Relaxed structures from a DFT study of these cases:
- dicarbonyl(cyclopentadienyl)cobalt adsorbed on a full inhibitor layer of aniline (bound by aniline → C6H6N* + ½ H2; 1.9 per nm²) on bare Ru(0001)
- the reaction CoCp(CO)2 → Co(C5H5)(CO)* + CO* (CoCp(CO)2 = dicarbonyl(cyclopentadienyl)cobalt) at a full inhibitor layer of aniline (bound by aniline → C6H6N* + ½ H2; 1.9 per nm²) on bare Ru(0001)
- dicarbonyl(cyclopentadienyl)cobalt adsorbed on a full inhibitor layer of aniline (bound by aniline → C6H6N* + ½ H2; 1.9 per nm²), less one molecule per cell, on bare Ru(0001)
- the reaction CoCp(CO)2 → Co(C5H5)(CO)* + CO* (CoCp(CO)2 = dicarbonyl(cyclopentadienyl)cobalt) at a full inhibitor layer of aniline (bound by aniline → C6H6N* + ½ H2; 1.9 per nm²), less one molecule per cell, on bare Ru(0001)

They can include metastable forms and reference structures, such as a clean host or a free molecule. Learned potentials proposed many of the starting structures, and made any amorphous part.

A slab (C19CoH17N2O2Ru100), relaxed in r2SCAN+rVV10 with the first 50 atoms held:
141
Lattice="13.485 0 0 -6.7425 11.6784 0 0 0 25" pbc="T T F"
Ru 0 1.557 6
Ru 2.697 1.557 6
Ru 5.394 1.557 6
Ru 8.091 1.557 6
Ru 10.788 1.557 6
Ru -1.349 3.893 6
Ru 1.348 3.893 6
Ru 4.045 3.893 6
Ru 6.742 3.893 6
Ru 9.439 3.893 6
Ru -2.697 6.229 6
Ru 0 6.229 6
Ru 2.697 6.229 6
Ru 5.394 6.229 6
Ru 8.091 6.229 6
Ru -4.046 8.564 6
Ru -1.349 8.564 6
Ru 1.348 8.564 6
Ru 4.045 8.564 6
Ru 6.742 8.564 6
Ru -5.394 10.9 6
Ru -2.697 10.9 6
Ru 0 10.9 6
Ru 2.697 10.9 6
Ru 5.394 10.9 6
Ru 1.348 0.779 8.126
Ru 4.045 0.779 8.126
Ru 6.742 0.779 8.126
Ru 9.439 0.779 8.126
Ru 12.136 0.779 8.126
Ru 0 3.114 8.126
Ru 2.697 3.114 8.126
Ru 5.394 3.114 8.126
Ru 8.091 3.114 8.126
Ru 10.788 3.114 8.126
Ru -1.349 5.45 8.126
Ru 1.348 5.45 8.126
Ru 4.045 5.45 8.126
Ru 6.742 5.45 8.126
Ru 9.439 5.45 8.126
Ru -2.697 7.786 8.126
Ru 0 7.786 8.126
Ru 2.697 7.786 8.126
Ru 5.394 7.786 8.126
Ru 8.091 7.786 8.126
Ru -4.046 10.121 8.126
Ru -1.349 10.121 8.126
Ru 1.348 10.121 8.126
Ru 4.045 10.121 8.126
Ru 6.742 10.121 8.126
Ru -0.003 1.555 10.24
Ru 10.793 1.561 10.237
Ru -1.344 3.891 10.234
Ru 1.342 3.898 10.242
Ru 6.747 3.883 10.248
Ru -2.713 6.239 10.236
Ru 2.702 6.234 10.245
Ru 5.4 6.23 10.222
Ru -2.69 10.893 10.226
Ru 2.708 10.909 10.248
Ru 5.395 10.895 10.23
Ru 5.401 1.549 10.256
Ru 8.096 1.549 10.268
Ru 2.693 1.557 10.254
Ru 4.056 3.894 10.254
Ru 9.446 3.896 10.261
Ru 0.004 6.219 10.255
Ru 8.083 6.229 10.264
Ru -4.041 8.56 10.26
Ru -1.348 8.551 10.254
Ru 1.345 8.56 10.26
Ru 4.039 8.567 10.255
Ru 6.747 8.559 10.258
Ru -5.397 10.903 10.252
Ru -0.004 10.901 10.263
Ru 1.342 0.777 12.282
Ru 4.034 0.809 12.308
Ru 6.775 0.792 12.347
Ru 9.461 0.782 12.295
Ru 2.715 3.117 12.299
Ru 5.422 3.113 12.286
Ru 8.142 3.104 12.287
Ru 10.783 3.122 12.301
Ru 6.779 5.404 12.341
Ru 9.483 5.425 12.282
Ru -1.339 5.454 12.315
Ru 4.052 5.459 12.311
Ru -2.667 7.736 12.292
Ru 0.035 7.758 12.301
Ru 2.661 7.821 12.307
Ru 5.386 7.825 12.318
Ru -4.046 10.129 12.316
Ru -1.32 10.083 12.344
Ru 1.396 10.1 12.287
Ru 4.027 10.144 12.292
Ru 6.73 10.135 12.276
Ru -0.026 3.123 12.358
Ru 1.32 5.479 12.368
Ru 8.118 7.788 12.354
Ru 12.144 0.762 12.466
C 1.26 3.865 13.854
C 12.26 0.803 14.317
C 2.958 0.094 14.406
C 5.454 0.071 14.439
C 4.202 0.804 14.44
O 2.23 3.263 14.397
Co -0.201 4.771 14.411
C 5.527 4.863 14.434
C 4.322 7.008 14.421
C 6.811 6.996 14.444
N 6.612 0.788 14.471
C 6.784 5.547 14.495
C 4.282 5.576 14.462
C 5.559 7.732 14.453
N 7.973 7.706 14.487
C -2.595 9.626 14.466
C -3.835 10.341 14.475
C -1.328 10.297 14.497
H 2.059 0.656 14.671
H 5.52 3.806 14.711
H 3.412 7.547 14.691
H -2.618 8.572 14.746
H 7.394 0.204 14.769
H 4.218 1.817 14.825
H 8.736 7.086 14.759
H 7.652 5.033 14.895
H 3.405 5.076 14.855
H 5.584 8.734 14.867
H -4.719 9.839 14.853
H -0.46 9.785 14.899
H -2.695 6.003 15.058
O 12.358 0.832 15.475
C -1.804 5.565 15.479
H 11.141 3.399 15.636
H -0.398 7.303 15.639
C -1.623 4.187 15.792
C -0.592 6.251 15.79
C -0.31 4.026 16.321
C 0.326 5.299 16.322
H 0.136 3.088 16.613
H 1.34 5.501 16.631
